Relaxed point defects in Na11Zr24N36 (Pmmm)

Each is one defect in a periodic cell, named by the atoms that it adds and removes. Nearby atoms may have rearranged, and its site needn't be the most stable one. Unless it was free, the lattice is the bulk crystal's, which may come from another functional.

One interstitial H atom (HN36Na11Zr24), relaxed in r2SCAN with the lattice free:
72
Lattice="0 0 8.9788 9.7968 0 0 0 10.0622 0" pbc="T T T"
Na 3.23 0 0.003
Na 6.556 0 0.003
N 1.648 1.989 0.005
N 8.138 1.989 0.005
Zr 9.791 3.394 0.004
Zr 9.791 6.668 0.004
N 1.648 8.072 0.005
N 8.138 8.072 0.005
H 9.791 0 1.068
N 9.791 0 2.103
N 3.269 0 2.24
N 6.517 0 2.24
Zr 4.893 1.635 2.243
Zr 1.671 1.688 2.217
Zr 8.115 1.688 2.217
N 3.266 3.079 2.241
N 6.52 3.079 2.241
N 9.791 3.079 2.236
Na 1.636 5.031 2.245
Na 4.893 5.031 2.247
Na 8.151 5.031 2.245
N 3.266 6.983 2.241
N 6.52 6.983 2.241
N 9.791 6.983 2.236
Zr 1.671 8.374 2.217
Zr 4.893 8.427 2.243
Zr 8.115 8.374 2.217
Na 9.791 0 4.424
Na 3.243 0 4.492
Na 6.543 0 4.492
N 1.624 1.948 4.466
N 8.163 1.948 4.466
N 4.893 1.957 4.492
Zr 3.257 3.39 4.513
Zr 6.53 3.39 4.513
Zr 9.791 3.378 4.482
N 1.629 5.031 4.493
N 4.893 5.031 4.491
N 8.157 5.031 4.493
Zr 3.257 6.672 4.513
Zr 6.53 6.672 4.513
Zr 9.791 6.684 4.482
N 1.624 8.114 4.466
N 4.893 8.105 4.492
N 8.163 8.114 4.466
N 3.255 0 6.743
N 6.531 0 6.743
N 9.791 0 6.736
Zr 4.893 1.631 6.737
N 3.258 3.07 6.73
N 6.529 3.07 6.73
N 9.791 3.058 6.742
Na 1.61 5.031 6.732
Na 4.893 5.031 6.728
Na 8.177 5.031 6.732
N 3.258 6.992 6.73
N 6.529 6.992 6.73
N 9.791 7.003 6.742
Zr 4.893 8.431 6.737
Zr 1.606 1.615 6.779
Zr 8.18 1.615 6.779
Zr 1.606 8.447 6.779
Zr 8.18 8.447 6.779
N 4.893 1.96 8.973
Zr 3.267 3.404 8.956
Zr 6.519 3.404 8.956
N 1.63 5.031 8.974
N 4.893 5.031 8.971
N 8.156 5.031 8.974
Zr 3.267 6.658 8.956
Zr 6.519 6.658 8.956
N 4.893 8.102 8.973
